Relaxed structures from a DFT study of the Ag vacancy at the 1/2⟨110⟩ edge dislocation in Ag (Fm-3m)

They can include metastable forms and reference structures, such as a clean host or a free molecule. Learned potentials proposed many of the starting structures, and made any amorphous part.

The defect in the dipole's cell (Ag743), relaxed in PBEsol with the first 504 atoms held:
743
Lattice="44.7243 0 0 0.0742 28.0606 2.4825 0 0 9.93" pbc="T T T"
Ag 2.851 1.278 0.74
Ag 17.828 1.309 0.727
Ag 5.831 1.37 0.713
Ag 8.823 1.406 0.7
Ag 11.834 1.407 0.698
Ag 14.84 1.382 0.706
Ag 21.371 8.113 0.733
Ag 35.686 0.871 0.828
Ag 38.652 0.923 0.821
Ag 41.619 1.02 0.801
Ag 44.594 1.149 0.772
Ag 20.813 1.187 0.76
Ag 2.205 8.219 0.763
Ag 18.615 8.267 0.823
Ag 4.942 8.344 0.886
Ag 15.89 8.344 0.969
Ag 7.666 8.354 1.034
Ag 10.408 8.318 1.119
Ag 13.159 8.323 1.093
Ag 7.291 3.689 1.427
Ag 10.323 3.689 1.405
Ag 13.361 3.683 1.412
Ag 16.388 3.652 1.448
Ag 22.384 3.413 1.539
Ag 1.283 3.509 1.516
Ag 19.396 3.549 1.497
Ag 4.277 3.631 1.471
Ag 34.165 10.188 1.512
Ag 36.99 10.206 1.524
Ag 39.812 10.262 1.542
Ag 28.304 3.215 1.581
Ag 31.247 3.175 1.585
Ag 34.188 3.17 1.587
Ag 37.128 3.201 1.586
Ag 25.353 3.294 1.567
Ag 40.073 3.27 1.574
Ag 43.03 3.377 1.551
Ag 42.62 10.367 1.566
Ag 0.684 10.513 1.605
Ag 20.121 10.562 1.635
Ag 39.712 17.345 1.584
Ag 3.462 10.659 1.667
Ag 6.243 10.733 1.748
Ag 17.342 10.686 1.708
Ag 42.49 17.479 1.653
Ag 0.55 17.631 1.697
Ag 3.353 17.748 1.724
Ag 6.171 17.817 1.743
Ag 14.646 17.824 1.748
Ag 9.02 10.729 1.817
Ag 11.79 10.718 1.832
Ag 14.562 10.723 1.789
Ag 8.997 17.844 1.758
Ag 11.822 17.844 1.761
Ag 8.808 5.973 2.09
Ag 11.844 5.965 2.076
Ag 14.892 5.957 2.115
Ag 17.975 5.896 2.209
Ag 5.738 5.956 2.161
Ag 41.464 5.625 2.344
Ag 23.972 5.651 2.331
Ag 44.409 5.737 2.311
Ag 21.005 5.773 2.288
Ag 2.676 5.865 2.253
Ag 29.819 5.511 2.363
Ag 32.726 5.492 2.366
Ag 35.631 5.503 2.367
Ag 38.542 5.545 2.361
Ag 26.904 5.562 2.354
Ag 38.371 12.588 2.378
Ag 41.173 12.672 2.41
Ag 43.964 12.809 2.443
Ag 7.437 27.154 2.445
Ag 10.408 27.176 2.444
Ag 13.383 27.163 2.445
Ag 2.026 12.96 2.481
Ag 4.818 13.067 2.527
Ag 40.976 19.775 2.482
Ag 40.269 26.726 2.541
Ag 43.249 26.849 2.509
Ag 1.503 26.981 2.479
Ag 4.472 27.089 2.455
Ag 16.354 27.112 2.452
Ag 7.614 13.105 2.576
Ag 10.404 13.104 2.605
Ag 13.193 13.098 2.594
Ag 15.985 13.076 2.55
Ag 43.745 19.926 2.555
Ag 1.839 20.052 2.575
Ag 4.688 20.14 2.578
Ag 7.549 20.188 2.581
Ag 10.413 20.203 2.584
Ag 13.275 20.193 2.583
Ag 37.287 26.649 2.564
Ag 1.36 1.215 3.238
Ag 4.34 1.331 3.207
Ag 19.32 1.252 3.226
Ag 7.325 1.394 3.187
Ag 10.328 1.41 3.181
Ag 13.339 1.399 3.183
Ag 16.335 1.353 3.197
Ag 31.307 7.837 3.17
Ag 34.17 7.833 3.171
Ag 25.595 7.933 3.179
Ag 28.447 7.867 3.174
Ag 37.033 7.854 3.174
Ag 39.893 7.911 3.177
Ag 22.768 8.042 3.195
Ag 42.737 8.008 3.181
Ag 0.821 8.142 3.21
Ag 39.749 14.986 3.238
Ag 34.2 0.86 3.31
Ag 37.169 0.891 3.308
Ag 40.134 0.966 3.295
Ag 43.105 1.082 3.269
Ag 19.987 8.192 3.252
Ag 3.578 8.291 3.299
Ag 42.539 15.107 3.282
Ag 0.601 15.26 3.319
Ag 17.251 8.322 3.375
Ag 6.304 8.363 3.445
Ag 3.395 15.386 3.351
Ag 6.198 15.457 3.383
Ag 9.004 15.478 3.409
Ag 11.808 15.476 3.415
Ag 14.612 15.46 3.395
Ag 0.195 22.325 3.434
Ag 3.134 22.431 3.405
Ag 6.052 22.502 3.391
Ag 8.961 22.537 3.387
Ag 11.866 22.54 3.388
Ag 14.774 22.515 3.392
Ag 14.527 8.338 3.522
Ag 41.941 22.197 3.485
Ag 9.034 8.334 3.572
Ag 11.785 8.315 3.603
Ag 38.895 22.092 3.571
Ag 5.781 3.67 3.93
Ag 8.806 3.692 3.894
Ag 11.843 3.686 3.887
Ag 14.876 3.675 3.91
Ag 23.871 3.349 4.037
Ag 41.549 3.32 4.047
Ag 44.516 3.442 4.017
Ag 20.892 3.481 4.002
Ag 2.778 3.575 3.977
Ag 17.894 3.609 3.955
Ag 35.578 10.193 3.999
Ag 38.402 10.228 4.015
Ag 41.218 10.309 4.035
Ag 26.83 3.249 4.058
Ag 29.776 3.19 4.066
Ag 32.718 3.168 4.068
Ag 35.658 3.181 4.069
Ag 38.599 3.23 4.064
Ag 44.016 10.436 4.065
Ag 2.073 10.59 4.115
Ag 41.101 17.405 4.104
Ag 18.733 10.634 4.151
Ag 4.852 10.708 4.189
Ag 15.952 10.715 4.233
Ag 43.88 17.557 4.16
Ag 1.949 17.695 4.195
Ag 4.76 17.789 4.216
Ag 7.584 17.835 4.234
Ag 10.41 17.846 4.244
Ag 13.234 17.837 4.239
Ag 43.327 24.556 4.23
Ag 1.575 24.684 4.197
Ag 4.529 24.784 4.176
Ag 7.472 24.844 4.168
Ag 16.298 24.805 4.175
Ag 10.412 24.866 4.168
Ag 13.353 24.854 4.169
Ag 7.633 10.738 4.27
Ag 10.406 10.721 4.314
Ag 13.175 10.72 4.3
Ag 40.337 24.427 4.273
Ag 16.433 5.937 4.64
Ag 7.278 5.972 4.6
Ag 10.327 5.968 4.559
Ag 13.363 5.963 4.571
Ag 19.499 5.839 4.736
Ag 4.199 5.92 4.693
Ag 28.363 5.532 4.842
Ag 31.273 5.498 4.847
Ag 34.178 5.494 4.849
Ag 37.086 5.52 4.848
Ag 25.441 5.602 4.827
Ag 40.001 5.581 4.837
Ag 22.495 5.708 4.795
Ag 42.932 5.678 4.812
Ag 1.173 5.801 4.769
Ag 36.968 12.568 4.845
Ag 39.773 12.623 4.877
Ag 42.57 12.736 4.909
Ag 0.633 12.886 4.944
Ag 39.609 19.711 4.902
Ag 2.988 27.04 4.948
Ag 5.954 27.127 4.931
Ag 14.869 27.143 4.93
Ag 17.839 27.069 4.942
Ag 8.922 27.17 4.926
Ag 11.896 27.174 4.927
Ag 3.421 13.022 4.986
Ag 17.383 13.045 5.007
Ag 6.216 13.094 5.035
Ag 42.354 19.851 5.01
Ag 38.779 26.68 5.037
Ag 41.759 26.784 5.008
Ag 44.739 26.916 4.976
Ag 9.01 13.107 5.078
Ag 11.798 13.101 5.087
Ag 14.588 13.092 5.058
Ag 0.425 19.994 5.052
Ag 3.261 20.101 5.06
Ag 6.118 20.168 5.062
Ag 8.981 20.199 5.065
Ag 11.844 20.201 5.067
Ag 14.705 20.178 5.064
Ag 44.594 1.149 5.736
Ag 20.813 1.187 5.725
Ag 2.851 1.278 5.705
Ag 17.828 1.309 5.692
Ag 5.831 1.37 5.678
Ag 8.823 1.406 5.665
Ag 11.834 1.407 5.663
Ag 14.84 1.382 5.671
Ag 29.877 7.848 5.654
Ag 32.739 7.832 5.652
Ag 35.602 7.84 5.655
Ag 27.019 7.895 5.659
Ag 38.464 7.878 5.658
Ag 24.177 7.982 5.667
Ag 41.318 7.954 5.66
Ag 21.371 8.113 5.698
Ag 44.147 8.07 5.673
Ag 2.206 8.219 5.728
Ag 38.352 14.95 5.695
Ag 41.145 15.039 5.744
Ag 35.686 0.87 5.793
Ag 38.651 0.923 5.786
Ag 41.619 1.02 5.766
Ag 18.615 8.267 5.788
Ag 43.932 15.184 5.784
Ag 1.997 15.329 5.818
Ag 4.796 15.429 5.849
Ag 4.942 8.344 5.851
Ag 15.89 8.344 5.934
Ag 16.013 15.44 5.86
Ag 7.601 15.472 5.88
Ag 10.407 15.479 5.898
Ag 13.21 15.471 5.89
Ag 43.437 22.262 5.939
Ag 1.668 22.382 5.9
Ag 4.594 22.471 5.879
Ag 7.507 22.523 5.871
Ag 10.414 22.542 5.87
Ag 13.32 22.531 5.872
Ag 7.666 8.354 5.999
Ag 40.428 22.137 6.005
Ag 10.408 8.318 6.084
Ag 13.159 8.323 6.058
Ag 4.277 3.631 6.436
Ag 7.291 3.689 6.392
Ag 10.324 3.689 6.37
Ag 13.361 3.683 6.378
Ag 16.388 3.652 6.413
Ag 28.304 3.215 6.546
Ag 25.353 3.294 6.532
Ag 40.073 3.27 6.54
Ag 22.384 3.413 6.504
Ag 43.03 3.377 6.516
Ag 1.283 3.509 6.481
Ag 19.396 3.549 6.462
Ag 34.165 10.188 6.477
Ag 36.99 10.206 6.489
Ag 39.812 10.262 6.507
Ag 42.62 10.367 6.531
Ag 39.712 17.345 6.549
Ag 31.247 3.175 6.55
Ag 34.188 3.17 6.552
Ag 37.128 3.201 6.55
Ag 0.684 10.512 6.57
Ag 20.121 10.562 6.6
Ag 3.462 10.659 6.632
Ag 42.49 17.479 6.618
Ag 8.942 24.859 6.65
Ag 6.243 10.733 6.713
Ag 17.343 10.687 6.673
Ag 0.55 17.631 6.662
Ag 3.353 17.748 6.689
Ag 6.171 17.817 6.708
Ag 8.997 17.844 6.723
Ag 11.822 17.844 6.725
Ag 14.646 17.824 6.713
Ag 41.834 24.489 6.733
Ag 0.092 24.622 6.695
Ag 3.054 24.738 6.667
Ag 6.001 24.819 6.653
Ag 14.825 24.834 6.654
Ag 11.883 24.864 6.651
Ag 9.02 10.73 6.781
Ag 11.79 10.718 6.797
Ag 14.563 10.723 6.754
Ag 38.835 24.379 6.779
Ag 11.843 5.965 7.041
Ag 5.738 5.956 7.126
Ag 8.807 5.973 7.055
Ag 14.893 5.957 7.08
Ag 2.676 5.865 7.218
Ag 17.974 5.896 7.174
Ag 29.819 5.511 7.328
Ag 32.726 5.492 7.331
Ag 35.631 5.503 7.332
Ag 38.542 5.546 7.326
Ag 26.904 5.562 7.319
Ag 41.464 5.625 7.309
Ag 23.972 5.651 7.296
Ag 44.409 5.737 7.276
Ag 21.005 5.773 7.252
Ag 38.371 12.589 7.343
Ag 41.173 12.673 7.375
Ag 43.964 12.809 7.408
Ag 2.026 12.96 7.446
Ag 40.976 19.775 7.447
Ag 1.503 26.981 7.444
Ag 4.472 27.089 7.42
Ag 16.354 27.112 7.416
Ag 7.437 27.154 7.41
Ag 10.408 27.176 7.409
Ag 13.383 27.163 7.411
Ag 4.818 13.067 7.492
Ag 7.614 13.105 7.541
Ag 15.985 13.076 7.515
Ag 43.745 19.926 7.52
Ag 1.839 20.052 7.54
Ag 4.688 20.14 7.543
Ag 7.549 20.188 7.546
Ag 10.413 20.203 7.549
Ag 13.275 20.193 7.548
Ag 37.287 26.649 7.529
Ag 40.269 26.726 7.506
Ag 43.249 26.849 7.474
Ag 10.404 13.104 7.57
Ag 13.192 13.098 7.559
Ag 10.327 1.41 8.146
Ag 13.339 1.398 8.148
Ag 31.307 7.837 8.135
Ag 34.17 7.833 8.136
Ag 25.595 7.933 8.144
Ag 28.447 7.867 8.139
Ag 37.033 7.854 8.139
Ag 39.893 7.911 8.141
Ag 42.737 8.008 8.146
Ag 43.105 1.082 8.234
Ag 1.36 1.215 8.203
Ag 4.34 1.331 8.172
Ag 19.32 1.252 8.191
Ag 7.325 1.394 8.152
Ag 16.335 1.353 8.162
Ag 22.768 8.043 8.16
Ag 0.821 8.142 8.175
Ag 19.987 8.192 8.217
Ag 39.749 14.986 8.203
Ag 42.539 15.107 8.247
Ag 34.2 0.86 8.275
Ag 37.169 0.891 8.273
Ag 40.134 0.966 8.26
Ag 3.578 8.291 8.264
Ag 17.251 8.322 8.34
Ag 0.601 15.26 8.284
Ag 3.395 15.386 8.316
Ag 6.198 15.457 8.348
Ag 6.304 8.363 8.41
Ag 9.004 15.478 8.374
Ag 11.808 15.476 8.38
Ag 14.612 15.46 8.36
Ag 41.941 22.198 8.45
Ag 0.196 22.325 8.399
Ag 3.134 22.43 8.37
Ag 6.052 22.502 8.356
Ag 8.961 22.537 8.352
Ag 11.866 22.54 8.353
Ag 14.774 22.515 8.357
Ag 9.034 8.333 8.537
Ag 14.527 8.338 8.487
Ag 38.895 22.092 8.536
Ag 11.785 8.315 8.568
Ag 2.778 3.575 8.942
Ag 17.894 3.609 8.92
Ag 5.782 3.67 8.895
Ag 8.805 3.692 8.86
Ag 11.843 3.686 8.852
Ag 14.877 3.675 8.874
Ag 26.83 3.249 9.023
Ag 29.776 3.19 9.031
Ag 32.718 3.168 9.033
Ag 35.658 3.181 9.034
Ag 38.599 3.23 9.029
Ag 23.871 3.349 9.002
Ag 41.55 3.319 9.012
Ag 44.516 3.442 8.982
Ag 20.893 3.481 8.967
Ag 35.578 10.193 8.964
Ag 38.402 10.228 8.98
Ag 41.218 10.309 9
Ag 44.016 10.436 9.03
Ag 2.073 10.59 9.08
Ag 18.732 10.634 9.116
Ag 41.101 17.405 9.068
Ag 43.88 17.557 9.124
Ag 4.529 24.783 9.141
Ag 7.472 24.844 9.133
Ag 16.298 24.805 9.14
Ag 10.413 24.866 9.133
Ag 13.353 24.854 9.134
Ag 4.852 10.708 9.154
Ag 7.633 10.737 9.235
Ag 15.952 10.715 9.198
Ag 1.949 17.695 9.159
Ag 4.761 17.789 9.18
Ag 7.584 17.835 9.198
Ag 10.41 17.847 9.208
Ag 13.234 17.837 9.203
Ag 40.337 24.427 9.238
Ag 43.327 24.556 9.195
Ag 1.575 24.684 9.162
Ag 10.405 10.721 9.279
Ag 13.175 10.721 9.265
Ag 10.328 5.968 9.524
Ag 13.363 5.963 9.535
Ag 16.434 5.937 9.606
Ag 7.278 5.973 9.566
Ag 1.173 5.801 9.734
Ag 19.5 5.839 9.701
Ag 4.199 5.92 9.658
Ag 28.363 5.532 9.807
Ag 31.273 5.498 9.812
Ag 34.178 5.494 9.814
Ag 37.086 5.52 9.813
Ag 25.441 5.602 9.792
Ag 40.001 5.581 9.802
Ag 22.495 5.708 9.76
Ag 42.932 5.678 9.777
Ag 36.968 12.568 9.81
Ag 39.773 12.623 9.842
Ag 42.57 12.736 9.874
Ag 0.633 12.886 9.909
Ag 39.609 19.711 9.866
Ag 44.739 26.916 9.94
Ag 2.988 27.04 9.912
Ag 5.954 27.127 9.895
Ag 14.869 27.143 9.894
Ag 17.839 27.069 9.906
Ag 8.921 27.17 9.89
Ag 11.896 27.174 9.892
Ag 3.421 13.022 9.951
Ag 17.383 13.045 9.972
Ag 6.216 13.094 10
Ag 9.01 13.106 10.043
Ag 14.588 13.092 10.023
Ag 42.354 19.851 9.974
Ag 0.425 19.994 10.016
Ag 3.261 20.101 10.024
Ag 6.118 20.168 10.026
Ag 8.981 20.199 10.029
Ag 11.844 20.201 10.031
Ag 14.705 20.178 10.028
Ag 38.779 26.68 10.001
Ag 41.759 26.784 9.972
Ag 11.798 13.101 10.052
Ag 29.877 7.848 10.619
Ag 32.739 7.832 10.617
Ag 35.602 7.84 10.62
Ag 27.019 7.895 10.624
Ag 38.464 7.878 10.623
Ag 24.177 7.982 10.632
Ag 41.318 7.954 10.625
Ag 44.147 8.07 10.638
Ag 38.352 14.95 10.66
Ag 41.145 15.039 10.708
Ag 43.932 15.184 10.748
Ag 1.997 15.329 10.782
Ag 4.796 15.429 10.813
Ag 16.014 15.439 10.824
Ag 7.601 15.472 10.844
Ag 4.595 22.471 10.843
Ag 7.507 22.523 10.835
Ag 10.414 22.542 10.834
Ag 13.32 22.531 10.836
Ag 10.406 15.479 10.862
Ag 13.21 15.471 10.854
Ag 43.437 22.262 10.903
Ag 1.668 22.382 10.864
Ag 40.428 22.137 10.969
Ag 3.054 24.739 11.631
Ag 6.002 24.819 11.617
Ag 14.825 24.834 11.618
Ag 8.943 24.859 11.614
Ag 11.883 24.864 11.615
Ag 38.835 24.379 11.743
Ag 41.834 24.489 11.697
Ag 0.092 24.622 11.659
Ag 26.769 0.936 0.817
Ag 29.733 0.874 0.825
Ag 32.708 0.855 0.824
Ag 23.8 1.046 0.792
Ag 28.517 10.227 1.528
Ag 31.339 10.197 1.513
Ag 25.703 10.293 1.553
Ag 22.904 10.409 1.585
Ag 25.849 17.395 1.598
Ag 23.08 17.535 1.67
Ag 20.287 17.672 1.71
Ag 17.473 17.77 1.732
Ag 32.724 19.727 2.129
Ag 29.899 19.731 2.175
Ag 35.496 19.691 2.199
Ag 32.761 12.561 2.336
Ag 35.565 12.56 2.349
Ag 38.236 19.676 2.343
Ag 27.155 12.621 2.385
Ag 29.957 12.58 2.35
Ag 24.356 12.712 2.423
Ag 21.567 12.855 2.459
Ag 18.78 12.997 2.501
Ag 24.734 19.816 2.516
Ag 25.299 26.735 2.533
Ag 22.307 26.883 2.5
Ag 19.326 27.015 2.47
Ag 21.865 19.965 2.569
Ag 19.01 20.08 2.579
Ag 16.144 20.154 2.58
Ag 28.27 26.647 2.559
Ag 31.266 26.621 2.567
Ag 34.284 26.623 2.568
Ag 31.371 14.945 3.148
Ag 34.159 14.932 3.15
Ag 36.953 14.934 3.187
Ag 25.787 15.023 3.243
Ag 28.58 14.97 3.184
Ag 28.249 0.901 3.305
Ag 31.219 0.862 3.307
Ag 25.284 0.988 3.288
Ag 22.308 1.114 3.257
Ag 22.997 15.148 3.292
Ag 20.211 15.3 3.331
Ag 17.416 15.408 3.362
Ag 20.637 22.352 3.425
Ag 17.695 22.452 3.402
Ag 26.681 21.985 3.525
Ag 23.621 22.209 3.47
Ag 29.746 22.084 3.648
Ag 35.821 22.06 3.646
Ag 32.781 22.074 3.669
Ag 29.987 17.332 3.931
Ag 32.76 17.322 3.911
Ag 35.536 17.302 3.945
Ag 29.927 10.207 4
Ag 32.752 10.19 3.992
Ag 24.3 10.342 4.05
Ag 27.108 10.252 4.021
Ag 38.318 17.311 4.023
Ag 27.214 17.354 4.006
Ag 21.51 10.483 4.09
Ag 24.446 17.438 4.111
Ag 21.67 17.595 4.174
Ag 18.874 17.724 4.204
Ag 16.059 17.803 4.223
Ag 22.234 24.58 4.216
Ag 19.255 24.713 4.19
Ag 28.208 24.338 4.306
Ag 34.299 24.346 4.341
Ag 25.238 24.416 4.252
Ag 31.261 24.354 4.342
Ag 37.328 24.351 4.316
Ag 28.595 19.712 4.64
Ag 31.355 19.731 4.6
Ag 34.125 19.712 4.63
Ag 36.874 19.673 4.748
Ag 28.556 12.591 4.846
Ag 31.36 12.563 4.822
Ag 34.163 12.556 4.822
Ag 25.753 12.654 4.885
Ag 22.959 12.775 4.923
Ag 20.174 12.932 4.963
Ag 25.934 19.706 4.954
Ag 23.216 19.883 5.031
Ag 29.761 26.631 5.047
Ag 26.78 26.686 5.032
Ag 23.808 26.803 4.993
Ag 20.82 26.948 4.964
Ag 20.418 20.025 5.058
Ag 17.572 20.122 5.062
Ag 32.78 26.627 5.052
Ag 35.79 26.632 5.05
Ag 29.979 14.943 5.642
Ag 32.768 14.933 5.626
Ag 35.557 14.928 5.647
Ag 27.184 14.971 5.695
Ag 26.769 0.94 5.784
Ag 29.736 0.877 5.791
Ag 32.71 0.857 5.79
Ag 23.796 1.052 5.758
Ag 24.389 15.068 5.752
Ag 21.607 15.228 5.797
Ag 18.816 15.362 5.83
Ag 22.114 22.294 5.926
Ag 19.16 22.408 5.894
Ag 16.233 22.487 5.877
Ag 25.131 22.15 5.99
Ag 28.192 22.066 6.083
Ag 31.272 22.077 6.147
Ag 34.299 22.064 6.147
Ag 37.355 22.065 6.098
Ag 28.608 17.323 6.438
Ag 31.384 17.317 6.394
Ag 34.153 17.311 6.403
Ag 28.517 10.222 6.491
Ag 31.34 10.193 6.476
Ag 25.702 10.289 6.517
Ag 36.929 17.297 6.464
Ag 22.902 10.407 6.551
Ag 25.833 17.359 6.557
Ag 23.064 17.521 6.637
Ag 20.278 17.67 6.675
Ag 17.47 17.77 6.698
Ag 23.73 24.514 6.714
Ag 20.74 24.655 6.683
Ag 17.775 24.764 6.662
Ag 29.733 24.343 6.81
Ag 32.784 24.349 6.828
Ag 35.816 24.342 6.816
Ag 26.721 24.389 6.779
Ag 30.016 19.711 7.102
Ag 32.761 19.722 7.088
Ag 35.512 19.691 7.164
Ag 27.153 12.608 7.349
Ag 29.957 12.568 7.314
Ag 32.76 12.557 7.301
Ag 35.565 12.559 7.314
Ag 27.309 19.688 7.314
Ag 38.242 19.675 7.309
Ag 24.355 12.705 7.389
Ag 21.568 12.859 7.426
Ag 19.328 27.014 7.433
Ag 18.781 12.999 7.467
Ag 24.598 19.811 7.508
Ag 21.828 19.966 7.541
Ag 18.998 20.081 7.547
Ag 16.141 20.155 7.546
Ag 31.271 26.627 7.532
Ag 34.288 26.626 7.536
Ag 28.273 26.658 7.528
Ag 25.292 26.752 7.5
Ag 22.312 26.882 7.46
Ag 31.372 14.934 8.112
Ag 34.16 14.93 8.115
Ag 28.581 14.95 8.144
Ag 22.306 1.118 8.225
Ag 36.953 14.934 8.153
Ag 25.788 15.011 8.208
Ag 28.252 0.901 8.271
Ag 31.221 0.861 8.273
Ag 25.286 0.988 8.256
Ag 23.004 15.155 8.261
Ag 20.217 15.305 8.297
Ag 17.418 15.41 8.328
Ag 23.597 22.238 8.434
Ag 20.627 22.36 8.391
Ag 17.692 22.454 8.366
Ag 26.645 22.097 8.534
Ag 29.727 22.062 8.605
Ag 32.778 22.067 8.636
Ag 35.817 22.059 8.615
Ag 29.998 17.307 8.892
Ag 32.766 17.317 8.877
Ag 35.538 17.302 8.912
Ag 29.927 10.206 8.967
Ag 32.752 10.19 8.958
Ag 24.301 10.343 9.017
Ag 27.108 10.251 8.988
Ag 27.226 17.332 8.987
Ag 38.319 17.31 8.99
Ag 21.51 10.486 9.055
Ag 24.463 17.453 9.091
Ag 21.683 17.607 9.143
Ag 18.882 17.729 9.171
Ag 16.062 17.803 9.189
Ag 25.215 24.454 9.228
Ag 22.224 24.595 9.182
Ag 19.252 24.716 9.154
Ag 28.224 24.348 9.281
Ag 31.255 24.343 9.302
Ag 34.298 24.343 9.308
Ag 37.328 24.351 9.282
Ag 31.39 19.718 9.582
Ag 34.139 19.71 9.601
Ag 28.688 19.668 9.672
Ag 36.879 19.673 9.716
Ag 28.555 12.594 9.814
Ag 31.358 12.565 9.788
Ag 34.161 12.559 9.788
Ag 25.755 12.657 9.853
Ag 22.961 12.781 9.889
Ag 20.175 12.935 9.928
Ag 20.816 26.954 9.93
Ag 26.03 19.745 9.975
Ag 23.259 19.903 10.02
Ag 20.432 20.031 10.029
Ag 17.576 20.123 10.029
Ag 29.768 26.631 10.014
Ag 32.779 26.623 10.016
Ag 35.789 26.631 10.016
Ag 26.784 26.689 10
Ag 23.8 26.816 9.966
Ag 32.76 14.942 10.593
Ag 35.553 14.931 10.613
Ag 29.974 14.953 10.61
Ag 27.185 14.989 10.663
Ag 24.394 15.079 10.717
Ag 21.611 15.235 10.762
Ag 18.818 15.364 10.794
Ag 16.232 22.487 10.843
Ag 22.105 22.303 10.892
Ag 19.156 22.41 10.86
Ag 25.103 22.171 10.952
Ag 28.172 21.997 11.067
Ag 31.243 22.06 11.109
Ag 34.287 22.063 11.114
Ag 37.351 22.067 11.063
Ag 31.358 17.341 11.364
Ag 34.139 17.316 11.371
Ag 36.923 17.298 11.429
Ag 28.585 17.362 11.429
Ag 17.773 24.764 11.628
Ag 26.729 24.356 11.738
Ag 23.715 24.52 11.689
Ag 20.734 24.658 11.651
Ag 29.723 24.33 11.771
Ag 32.77 24.342 11.789
Ag 35.813 24.342 11.779
